Relaxed surfaces of Pd29Se4 (P-42m)

Miller indices refer to the conventional cell with roughly a = 5.6 Å, c = 17.6 Å. A slab's termination, or an adsorbate's site, needn't be the most stable one. Unless it was free, the lattice is the bulk crystal's, which may come from another functional.

A (001) slab (29 Pd and 4 Se atoms, net moment 7.1 μB), relaxed in r2SCAN with the first 16 atoms held:
33
Lattice="5.5734 0 0 0 5.5734 0 0 0 30.4427" pbc="T T F"
Pd 1.377 1.377 12.032
Pd 4.196 4.196 12.032
Pd 4.184 1.389 12.108
Pd 1.389 4.184 12.108
Pd 0 0 14.023
Pd 2.787 0 14.018
Pd 0 2.787 14.018
Pd 2.787 2.787 14.004
Pd 4.177 1.396 15.923
Pd 1.396 4.177 15.923
Pd 1.396 1.396 15.963
Pd 4.177 4.177 15.963
Pd 0 0 17.863
Pd 2.787 0 17.868
Pd 0 2.787 17.868
Pd 2.787 2.787 17.882
Pd 0 0 7.256
Se 1.408 1.408 8.556
Se 4.166 4.166 8.556
Pd 0 0 10.093
Pd 2.787 0 10.054
Pd 0 2.787 10.054
Pd 2.787 2.787 10.13
Pd 1.392 1.392 19.774
Pd 4.182 4.182 19.774
Pd 4.181 1.392 19.86
Pd 1.392 4.181 19.86
Pd 0 0 21.8
Pd 2.787 0 21.798
Pd 0 2.787 21.798
Pd 2.787 2.787 21.796
Se 4.179 1.394 23.257
Se 1.394 4.179 23.257

A (103) slab (87 Pd and 12 Se atoms, net moment 20.2 μB), relaxed in r2SCAN with the first 39 atoms held:
99
Lattice="5.5734 0 0 0 24.2801 0 0 0 26.4535" pbc="T T F"
Pd 0 14.503 11.231
Pd 2.787 14.481 11.211
Se 1.438 16.548 11.19
Se 1.438 20.498 11.222
Pd 0 22.544 11.181
Pd 2.787 22.565 11.201
Pd 1.389 0.721 11.599
Pd 4.196 0.658 11.556
Pd 0 3.068 11.901
Pd 2.787 3.058 11.892
Pd 1.396 5.436 12.232
Pd 4.177 5.407 12.205
Pd 0 7.775 12.528
Pd 2.787 7.779 12.532
Pd 4.184 10.121 12.839
Pd 1.377 10.167 12.9
Pd 2.787 12.494 13.167
Pd 0 12.562 13.232
Pd 0 16.604 13.227
Se 4.135 18.641 13.178
Pd 0 20.646 13.222
Se 4.135 14.567 13.276
Pd 2.787 20.714 13.287
Pd 1.377 23.041 13.553
Pd 4.184 23.088 13.614
Pd 2.787 1.149 13.922
Pd 0 1.153 13.925
Pd 1.396 3.492 14.222
Pd 4.177 3.521 14.249
Pd 0 5.86 14.552
Pd 2.787 5.87 14.562
Pd 1.389 8.207 14.854
Pd 4.196 8.27 14.898
Se 1.438 12.71 15.231
Pd 0 18.706 15.223
Pd 2.787 18.727 15.243
Pd 2.787 10.643 15.252
Pd 0 10.665 15.272
Se 1.438 16.66 15.263
Se 1.397 0.483 7.103
Pd 2.814 2.422 7.244
Pd 5.551 2.42 7.244
Pd 1.395 4.729 7.57
Pd 4.183 4.706 7.588
Pd 0.01 7.034 7.88
Pd 2.782 7.032 7.878
Pd 1.398 9.348 8.193
Pd 4.182 9.337 8.19
Pd 0.008 11.654 8.499
Pd 2.789 11.655 8.511
Pd 4.192 13.954 8.839
Pd 1.394 14.009 8.881
Se 4.186 18.302 9.019
Pd 2.808 16.342 9.148
Pd 0.008 0.283 9.158
Pd 2.785 0.288 9.161
Pd 0.005 16.369 9.232
Se 4.175 22.55 9.171
Pd 1.394 2.641 9.598
Pd 4.183 2.687 9.593
Pd 0.007 5.028 9.907
Pd 2.781 5.028 9.905
Pd 1.395 7.368 10.212
Pd 4.179 7.381 10.218
Pd 0.004 9.72 10.53
Pd 2.782 9.726 10.539
Pd 1.386 12.06 10.847
Pd 4.193 12.105 10.871
Pd 4.032 19.893 10.851
Pd 4.032 13.315 15.603
Pd 1.386 21.149 15.606
Pd 4.193 21.103 15.582
Pd 0.004 23.488 15.923
Pd 2.782 23.482 15.915
Pd 4.179 1.547 16.236
Pd 1.395 1.56 16.241
Pd 0.007 3.9 16.547
Pd 2.781 3.901 16.549
Pd 4.183 6.241 16.86
Pd 1.394 6.287 16.855
Pd 0.005 16.839 17.222
Pd 0.008 8.646 17.296
Pd 2.785 8.64 17.292
Se 4.175 10.659 17.282
Pd 2.808 16.866 17.306
Se 4.186 14.906 17.434
Pd 1.394 19.2 17.573
Pd 4.192 19.254 17.614
Pd 2.789 21.553 17.943
Pd 0.008 21.554 17.954
Pd 1.398 23.86 18.261
Pd 4.182 23.871 18.263
Pd 0.01 1.895 18.574
Pd 2.782 1.896 18.576
Pd 1.395 4.199 18.883
Pd 4.183 4.222 18.866
Pd 2.814 6.507 19.21
Pd 5.551 6.508 19.21
Se 1.397 8.445 19.351

A (110) slab (87 Pd and 12 Se atoms, net moment 16.5 μB), relaxed in r2SCAN with the first 33 atoms held:
99
Lattice="7.8819 0 0 0 17.6057 0 0 0 24.196" pbc="T T F"
Se 3.941 1.443 11.081
Pd 1.97 2.927 11.145
Pd 5.911 2.927 11.145
Pd 0 4.892 11.122
Pd 1.97 6.878 11.145
Pd 5.911 6.878 11.145
Pd 0 8.823 11.148
Pd 3.941 8.823 11.141
Pd 1.97 10.728 11.145
Pd 5.911 10.728 11.145
Pd 0 12.638 11.139
Pd 1.97 14.678 11.145
Pd 5.911 14.678 11.145
Se 0 1.443 11.208
Pd 3.941 4.892 11.167
Pd 3.941 12.638 11.15
Pd 3.941 0 13.115
Pd 3.941 2.898 13.115
Pd 0 3.021 13.115
Pd 1.976 4.968 13.115
Pd 5.906 4.968 13.115
Pd 0 6.864 13.115
Pd 3.941 6.883 13.115
Pd 1.967 8.783 13.115
Pd 5.915 8.783 13.115
Pd 0 10.742 13.115
Pd 3.941 10.723 13.115
Pd 1.993 12.714 13.115
Pd 5.889 12.714 13.115
Pd 0 14.584 13.115
Pd 3.941 14.707 13.115
Se 1.907 16.163 13.115
Se 5.975 16.163 13.115
Se 3.941 3.141 5.855
Se 0 1.67 7.063
Pd 1.969 3.075 7.215
Pd 5.912 3.075 7.215
Pd 3.941 5.066 7.237
Pd 3.941 8.801 7.246
Pd 1.971 10.689 7.243
Pd 5.911 10.689 7.243
Pd 3.941 12.516 7.246
Pd 1.977 14.4 7.203
Pd 5.905 14.4 7.203
Pd 0 4.966 7.307
Pd 1.944 6.91 7.256
Pd 5.937 6.91 7.256
Pd 0 8.817 7.253
Pd 0 12.535 7.263
Pd 0 0.018 8.973
Se 1.988 16.063 9.002
Se 5.893 16.063 9.002
Pd 3.941 2.959 9.126
Pd 3.941 14.57 9.135
Pd 0 14.656 9.134
Pd 0 2.906 9.181
Pd 1.981 4.962 9.21
Pd 5.901 4.962 9.21
Pd 0 6.882 9.219
Pd 3.941 6.87 9.207
Pd 1.975 8.785 9.198
Pd 5.907 8.785 9.198
Pd 0 10.697 9.209
Pd 3.941 10.707 9.206
Pd 1.958 12.648 9.24
Pd 5.924 12.648 9.24
Pd 3.941 4.949 15.015
Pd 0 4.96 15.037
Pd 3.941 12.656 15.034
Pd 1.97 2.972 15.142
Pd 5.912 2.972 15.142
Pd 1.967 6.9 15.056
Pd 5.915 6.9 15.056
Pd 0 8.824 15.065
Pd 3.941 8.808 15.055
Pd 1.974 10.725 15.053
Pd 5.908 10.725 15.053
Pd 0 12.631 15.068
Pd 1.962 14.65 15.095
Pd 5.92 14.65 15.095
Se 3.941 1.523 15.218
Se 0 1.524 15.275
Pd 0 16.697 15.576
Pd 1.972 5.078 17.015
Pd 5.91 5.078 17.015
Pd 0 6.913 17.023
Pd 3.941 6.914 17.014
Pd 1.961 8.797 17.008
Pd 5.921 8.797 17.008
Pd 0 10.732 17.018
Pd 3.941 10.661 17.011
Pd 2.047 12.607 16.982
Pd 5.835 12.607 16.982
Pd 3.941 14.56 17.043
Pd 0 3.213 17.068
Pd 3.941 3.233 17.06
Pd 0 14.244 17.27
Se 1.845 15.806 17.262
Se 6.036 15.806 17.262

A (111) slab (87 Pd and 12 Se atoms, net moment 16.8 μB), relaxed in r2SCAN with the first 41 atoms held:
99
Lattice="7.8819 0 0 3.941 18.0414 0 0 0 26.4677" pbc="T T F"
Pd 3.941 1.967 10.986
Pd 7.882 2.088 11.013
Pd 3.941 11.901 11.196
Pd 7.882 11.903 11.185
Pd 1.976 3.987 11.438
Pd 5.906 3.987 11.438
Pd 5.911 13.894 11.636
Pd 9.852 13.894 11.636
Pd 7.882 5.838 11.852
Pd 3.941 5.856 11.856
Pd 1.967 7.71 12.271
Pd 5.915 7.71 12.271
Se 7.882 0.131 12.529
Se 3.941 0.103 12.653
Pd 3.941 9.603 12.695
Pd 7.882 9.621 12.699
Pd 1.97 1.565 12.915
Pd 5.911 1.565 12.915
Pd 5.889 11.546 13.13
Pd 9.875 11.546 13.13
Pd 3.941 3.488 13.322
Pd 7.882 3.478 13.366
Pd 7.882 13.371 13.538
Pd 3.941 13.491 13.565
Pd 1.97 5.42 13.778
Pd 5.911 5.42 13.778
Se 5.975 14.912 13.883
Se 9.789 14.912 13.883
Pd 3.941 7.317 14.207
Pd 7.882 7.319 14.199
Pd 3.941 16.32 14.198
Pd 5.911 9.178 14.619
Pd 9.852 9.178 14.619
Pd 7.882 1.107 14.832
Pd 3.941 1.227 14.858
Pd 3.941 11.042 15.031
Pd 7.882 11.04 15.041
Pd 1.965 3.126 15.284
Pd 5.917 3.126 15.284
Pd 5.911 13.033 15.482
Pd 9.852 13.033 15.482
Pd 3.94 3.193 7.2
Pd 7.882 3.214 7.182
Pd 1.983 4.992 7.644
Pd 5.899 4.992 7.644
Pd 7.882 6.764 8.043
Pd 3.941 6.768 8.053
Pd 1.97 8.586 8.468
Pd 5.912 8.586 8.469
Se 3.941 1.104 8.639
Se 7.882 1.244 8.617
Pd 3.941 10.438 8.876
Pd 7.882 10.436 8.876
Pd 1.988 2.543 9.019
Pd 5.894 2.543 9.019
Pd 5.922 12.313 9.329
Pd 9.841 12.313 9.329
Pd 3.941 4.41 9.58
Pd 7.882 4.425 9.561
Pd 3.94 14.15 9.649
Pd 7.882 14.194 9.602
Se 5.918 15.57 9.837
Se 9.845 15.571 9.838
Pd 1.969 6.311 9.968
Pd 5.913 6.311 9.968
Pd 7.882 17.128 10.253
Pd 3.941 8.181 10.379
Pd 7.882 8.178 10.38
Pd 5.912 10.037 10.799
Pd 9.852 10.037 10.799
Pd 3.941 4.981 15.673
Pd 7.882 4.992 15.681
Pd 7.884 15.125 15.829
Pd 1.972 6.851 16.096
Pd 5.91 6.851 16.096
Pd 3.941 8.725 16.505
Pd 7.882 8.725 16.503
Se 3.941 17.425 16.566
Se 7.882 17.465 16.586
Pd 1.963 0.824 16.792
Pd 5.919 0.823 16.792
Pd 5.908 10.632 16.897
Pd 9.856 10.632 16.897
Pd 7.882 2.691 17.129
Pd 3.941 2.711 17.168
Pd 7.882 12.506 17.444
Pd 3.941 12.504 17.453
Pd 1.967 4.593 17.597
Pd 5.915 4.593 17.597
Se 9.843 13.875 17.849
Se 5.919 13.874 17.851
Pd 3.941 6.446 18.004
Pd 7.882 6.451 18.005
Pd 1.97 8.279 18.42
Pd 5.912 8.279 18.42
Pd 3.941 10.059 18.82
Pd 7.882 10.071 18.813
Pd 5.904 11.861 19.279
Pd 9.86 11.862 19.278

A (001) slab (58 Pd and 8 Se atoms, net moment 13.9 μB), relaxed in r2SCAN:
66
Lattice="5.5734 0 0 0 11.1467 0 0 0 31.8857" pbc="T T F"
Pd 0 0 7.262
Se 4.154 1.408 8.55
Se 1.42 9.738 8.55
Se 1.376 4.187 8.636
Se 4.197 6.959 8.636
Pd 0 0 10.096
Pd 2.787 0 10.054
Pd 2.757 2.788 10.104
Pd 5.542 2.777 10.071
Pd 0 5.573 10.097
Pd 2.787 5.573 10.09
Pd 0.031 8.37 10.071
Pd 2.816 8.358 10.104
Pd 4.164 1.389 12.027
Pd 1.374 4.179 12.029
Pd 4.2 6.968 12.029
Pd 1.41 9.758 12.027
Pd 1.382 1.389 12.11
Pd 4.167 4.174 12.112
Pd 1.406 6.973 12.112
Pd 4.192 9.758 12.11
Pd 0 0 14.017
Pd 2.787 0 14.021
Pd 2.774 2.784 14.011
Pd 5.561 2.784 14.016
Pd 0 5.573 14.01
Pd 2.787 5.573 14.012
Pd 0.012 8.362 14.016
Pd 2.799 8.363 14.011
Pd 1.387 1.394 15.925
Pd 4.173 4.18 15.918
Pd 1.401 6.966 15.918
Pd 4.187 9.752 15.925
Pd 4.173 1.393 15.968
Pd 1.387 4.179 15.961
Pd 4.187 6.968 15.961
Pd 1.401 9.754 15.968
Pd 0 0 17.876
Pd 2.787 0 17.874
Pd 2.774 2.79 17.875
Pd 5.561 2.789 17.869
Pd 0 5.573 17.869
Pd 2.787 5.573 17.865
Pd 0.012 8.358 17.869
Pd 2.799 8.357 17.875
Pd 4.167 1.399 19.774
Pd 1.382 4.184 19.776
Pd 4.192 6.963 19.776
Pd 1.406 9.747 19.774
Pd 1.374 1.394 19.857
Pd 4.164 4.185 19.859
Pd 1.41 6.962 19.859
Pd 4.2 9.753 19.857
Pd 0 0 21.789
Pd 2.787 0 21.796
Pd 2.757 2.785 21.782
Pd 5.542 2.796 21.815
Pd 0 5.573 21.789
Pd 2.787 5.573 21.832
Pd 0.031 8.351 21.815
Pd 2.816 8.362 21.782
Se 1.376 1.386 23.249
Se 4.197 9.761 23.249
Se 4.154 4.165 23.336
Se 1.42 6.982 23.336
Pd 0 5.573 24.623

A (102) slab (87 Pd and 12 Se atoms, net moment 19.8 μB), relaxed in r2SCAN:
99
Lattice="5.5734 0 0 0 20.8377 0 0 0 27.6721" pbc="T T F"
Se 1.366 11.106 6.888
Pd 5.552 9.311 7.63
Pd 2.753 9.357 7.725
Pd 1.404 6.942 7.887
Pd 4.193 6.996 7.889
Pd 0.012 4.655 8.03
Pd 2.793 4.657 8.036
Pd 1.399 2.334 8.124
Pd 4.186 2.347 8.129
Pd 2.792 0.022 8.191
Pd 5.57 0.021 8.191
Pd 0.014 16.197 8.226
Pd 2.757 16.198 8.239
Pd 1.385 18.515 8.246
Pd 4.174 18.537 8.239
Se 4.191 14.213 8.337
Pd 5.55 12.043 8.704
Se 4.235 9.984 9.541
Pd 2.852 7.916 10.077
Pd 0.017 7.972 10.104
Pd 4.201 5.514 10.251
Pd 1.403 5.569 10.296
Pd 1.394 0.828 10.449
Pd 4.179 0.811 10.441
Pd 0.005 3.177 10.374
Pd 2.795 3.179 10.378
Pd 2.797 14.443 10.429
Pd 5.567 14.432 10.422
Pd 1.386 16.913 10.511
Pd 4.176 16.86 10.529
Pd 2.786 19.283 10.488
Pd 5.565 19.286 10.49
Se 1.404 12.451 10.774
Se 1.462 8.489 12.004
Pd 0.021 6.474 12.51
Pd 2.806 6.472 12.498
Pd 1.392 4.016 12.592
Pd 4.194 4.077 12.617
Pd 2.784 1.664 12.675
Pd 5.569 1.657 12.671
Pd 1.373 15.292 12.716
Pd 2.774 17.714 12.741
Pd 5.565 17.717 12.741
Pd 1.387 20.1 12.703
Pd 4.171 20.117 12.71
Pd 2.765 12.949 12.819
Pd 5.566 12.889 12.775
Pd 4.174 15.332 12.777
Se 4.133 10.935 13.151
Pd 5.396 8.912 13.836
Se 4.133 6.89 14.521
Pd 2.774 0.11 14.932
Pd 5.565 0.108 14.931
Pd 4.174 2.492 14.895
Pd 2.765 4.876 14.853
Pd 5.566 4.935 14.898
Pd 1.373 2.532 14.956
Pd 2.784 16.16 14.997
Pd 5.569 16.167 15.001
Pd 4.171 18.546 14.963
Pd 1.387 18.562 14.97
Pd 4.194 13.748 15.055
Pd 1.392 13.809 15.081
Pd 0.021 11.351 15.162
Pd 2.806 11.353 15.174
Se 1.462 9.336 15.668
Se 1.404 5.374 16.898
Pd 4.176 0.964 17.143
Pd 1.386 0.912 17.161
Pd 2.797 3.382 17.243
Pd 1.394 16.996 17.223
Pd 4.179 17.013 17.231
Pd 2.786 19.38 17.184
Pd 5.565 19.376 17.183
Pd 5.567 3.393 17.251
Pd 0.005 14.648 17.298
Pd 2.795 14.646 17.295
Pd 1.403 12.256 17.376
Pd 4.201 12.31 17.421
Pd 0.017 9.853 17.568
Pd 2.852 9.909 17.595
Se 4.235 7.841 18.131
Pd 5.55 5.782 18.968
Se 4.191 3.612 19.335
Pd 0.014 1.627 19.446
Pd 2.757 1.627 19.433
Pd 1.385 20.147 19.427
Pd 4.174 20.126 19.433
Pd 1.399 15.49 19.548
Pd 4.186 15.477 19.543
Pd 2.792 17.803 19.481
Pd 5.57 17.803 19.481
Pd 0.012 13.17 19.642
Pd 2.793 13.168 19.636
Pd 4.193 10.828 19.783
Pd 1.404 10.883 19.785
Pd 2.753 8.468 19.947
Pd 5.552 8.513 20.042
Se 1.366 6.719 20.784

A (101) slab (58 Pd and 8 Se atoms, net moment 14 μB), relaxed in r2SCAN:
66
Lattice="5.5734 0 0 0 18.4668 0 0 0 24.6414" pbc="T T F"
Pd 1.382 4.43 7.225
Pd 4.169 4.449 7.254
Se 1.372 15.502 7.723
Pd 0.033 2.172 7.76
Pd 2.738 2.172 7.771
Pd 0.003 10.298 7.887
Pd 2.795 10.29 7.882
Se 4.194 0.317 8.356
Pd 4.181 8.044 8.423
Pd 1.393 8.051 8.427
Pd 5.536 13.925 8.836
Pd 2.748 13.997 8.952
Pd 2.78 5.834 9.065
Pd 5.57 5.836 9.064
Pd 0.003 16.827 9.278
Pd 1.394 11.749 9.695
Pd 4.177 11.784 9.711
Pd 1.389 3.502 9.757
Pd 4.178 3.471 9.777
Pd 0.003 1.05 10.331
Pd 2.8 1.061 10.326
Pd 0.001 9.466 10.411
Pd 2.779 9.469 10.41
Se 4.234 15.026 10.56
Pd 1.388 7.145 11.035
Pd 4.175 7.156 11.03
Se 1.416 17.697 11.21
Pd 0.011 13.25 11.621
Pd 2.823 13.201 11.63
Pd 2.778 4.852 11.691
Pd 5.572 4.85 11.689
Pd 1.39 2.491 12.282
Pd 4.185 2.553 12.312
Pd 4.185 10.868 12.33
Pd 1.39 10.929 12.36
Pd 0.011 0.171 13.02
Pd 2.823 0.22 13.011
Pd 2.778 8.569 12.951
Pd 5.572 8.57 12.952
Se 1.416 14.191 13.432
Pd 1.388 6.275 13.606
Pd 4.175 6.265 13.612
Se 4.234 16.861 14.081
Pd 0.001 3.955 14.231
Pd 2.779 3.951 14.231
Pd 0.003 12.37 14.311
Pd 2.8 12.36 14.316
Pd 4.177 1.636 14.93
Pd 1.394 1.671 14.946
Pd 1.389 9.919 14.884
Pd 4.178 9.95 14.865
Pd 0.003 15.06 15.364
Pd 2.78 7.587 15.576
Pd 5.57 7.585 15.577
Pd 2.748 17.891 15.689
Pd 5.536 17.962 15.806
Pd 1.393 5.37 16.215
Pd 4.181 5.377 16.218
Se 4.194 13.103 16.285
Pd 0.003 3.122 16.755
Pd 2.795 3.131 16.759
Pd 0.033 11.249 16.882
Pd 2.738 11.249 16.871
Se 1.372 16.386 16.918
Pd 1.382 8.991 17.416
Pd 4.169 8.972 17.388

A (112) slab (87 Pd and 12 Se atoms, net moment 17.2 μB), relaxed in r2SCAN with the first 54 atoms held:
99
Lattice="7.8819 0 0 0 19.2895 0 0 0 28.0859" pbc="T T F"
Pd 0 7.246 11.363
Pd 3.941 7.249 11.356
Pd 1.976 2.924 11.583
Pd 5.906 2.924 11.583
Pd 3.941 13.311 11.915
Se 0 18.217 11.883
Pd 0 13.424 11.965
Se 3.941 18.165 11.999
Pd 1.97 8.986 12.138
Pd 5.911 8.986 12.138
Pd 0 4.655 12.357
Pd 3.941 4.672 12.365
Pd 1.97 0.256 12.547
Pd 5.911 0.256 12.547
Se 2.034 14.752 12.56
Se 5.848 14.752 12.56
Pd 0 10.732 12.913
Pd 3.941 10.727 12.923
Pd 1.967 6.406 13.142
Pd 5.915 6.406 13.142
Pd 0 16.069 13.15
Pd 3.941 2.059 13.329
Pd 0 2.04 13.371
Pd 1.97 12.592 13.752
Pd 5.911 12.592 13.752
Pd 0 8.194 13.942
Pd 3.941 8.176 13.934
Pd 1.97 3.862 14.161
Pd 5.911 3.862 14.161
Pd 0 18.714 14.334
Pd 3.941 18.827 14.384
Pd 1.993 9.993 14.748
Pd 5.889 9.993 14.748
Pd 0 5.638 14.953
Pd 3.941 5.635 14.96
Pd 1.965 1.314 15.18
Pd 5.917 1.314 15.18
Pd 0 11.701 15.512
Se 3.941 16.607 15.48
Pd 3.941 11.813 15.562
Se 0 16.555 15.596
Pd 1.97 7.376 15.735
Pd 5.911 7.376 15.735
Pd 3.941 3.044 15.954
Pd 0 3.061 15.962
Pd 1.97 17.935 16.144
Pd 5.911 17.935 16.144
Se 1.907 13.142 16.157
Se 5.975 13.142 16.157
Pd 0 9.117 16.52
Pd 3.941 9.121 16.51
Pd 1.974 4.796 16.739
Pd 5.908 4.796 16.739
Pd 3.941 14.459 16.747
Pd 0 3.113 7.225
Pd 3.941 3.06 7.251
Pd 1.983 4.726 8.048
Pd 5.899 4.726 8.048
Se 0 0.88 8.177
Se 3.941 0.723 8.259
Pd 0 6.355 8.793
Pd 3.941 6.365 8.797
Pd 1.986 2.051 8.899
Pd 5.896 2.051 8.899
Pd 1.969 8.045 9.579
Pd 5.913 8.045 9.579
Pd 3.941 17.965 9.589
Pd 0 3.749 9.822
Pd 3.941 3.764 9.831
Pd 0 9.778 10.361
Pd 3.941 9.79 10.367
Pd 1.966 5.506 10.602
Pd 5.916 5.506 10.602
Pd 0 1.123 10.692
Pd 3.941 1.139 10.746
Pd 1.945 11.56 11.208
Pd 5.936 11.56 11.208
Pd 0 0.471 16.879
Pd 3.941 0.481 16.923
Pd 1.965 10.975 17.4
Pd 5.917 10.975 17.4
Pd 0 6.54 17.491
Pd 3.941 6.542 17.494
Pd 1.967 2.262 17.736
Pd 5.915 2.262 17.736
Pd 1.972 8.305 18.262
Pd 5.91 8.305 18.262
Pd 0 4.003 18.52
Pd 3.941 3.999 18.519
Pd 0 9.979 19.192
Pd 3.941 9.976 19.187
Pd 1.972 5.69 19.297
Pd 5.909 5.69 19.297
Se 1.972 11.189 19.895
Se 5.91 11.189 19.895
Pd 0 7.32 20.041
Pd 3.941 7.321 20.045
Pd 1.969 8.954 20.868
Pd 5.913 8.954 20.868
